Computed properties of SrPtZn4 (P-6m2)

SrPtZn4 was modelled from SrPtCu4 (P-6m2; itself a constructed crystal) by replacing Cu by Zn.

Method
VASP relaxed the cell in PBEsol, with PBE PAW potentials (Zn, Sr_sv, Pt), a 500 eV cutoff, Gaussian smearing of 0.1 eV. That geometry also served for the hybrid HSE06 (VASP). A copy was also relaxed with the machine-learned potential SevenNet-l3i5 and r2SCAN (GPAW).

Computing times, on virtual CPUs of a shared Intel Xeon server
Method | k-points | One run
PBEsol (VASP) | 9×9×10 | not given
r2SCAN (GPAW) | 9×9×10 | 2.5 min on 8 CPUs
TM (VASP) | 9×9×10 | not given
HSE06 (VASP) | 8×8×8 | not given
SevenNet-l3i5 | n/a | under 1 s on 1 CPU
One run is the wall time to compute the 6-atom cell from scratch, at fixed geometry with those k-points, plus any analysis of its bands, orbitals and charges, which differs between methods. HSE06 (VASP) takes its exact exchange from every second k-point along each axis.

HSE06 tends to make a metal's bands too wide and its moments too large, so a GGA is often nearer to measurement. The density of states is a broadened average over interpolated bands, and can be 20% or more from the value at the Fermi level itself.

Structure
The crystal is hexagonal (P-6m2). Its primitive cell in JSON:
{"lattice_angstrom": [[5.4275, 0.0, 0.0], [-2.7138, 4.7004, 0.0], [0.0, 0.0, 4.2173]], "species": ["Zn", "Zn", "Zn", "Zn", "Sr", "Pt"], "fractional": [[0.6667, 0.3333, 0.0], [0.4991, 0.5009, 0.5], [0.0018, 0.5009, 0.5], [0.4991, 0.9982, 0.5], [0.0, 0.0, 0.0], [0.3333, 0.6667, 0.0]]}

Properties
Formation energy (eV/atom): PBEsol gives −0.388, SevenNet-l3i5 gives −0.464, r2SCAN gives −0.430
Volume per atom (Å³): PBEsol gives 17.93, SevenNet-l3i5 gives 19.15, r2SCAN gives 18.36
Bulk modulus (GPa): SevenNet-l3i5 gives 68
Density of states at E_F (states/eV per atom): PBEsol gives 0.52, HSE06 gives 0.41, r2SCAN gives 0.49

It has no band gap in PBEsol. It has none in HSE06 either.

Stability
At 0 K, SevenNet-l3i5 finds it unstable, with imaginary vibration in a supercell of 48 atoms (down to 25i cm⁻¹).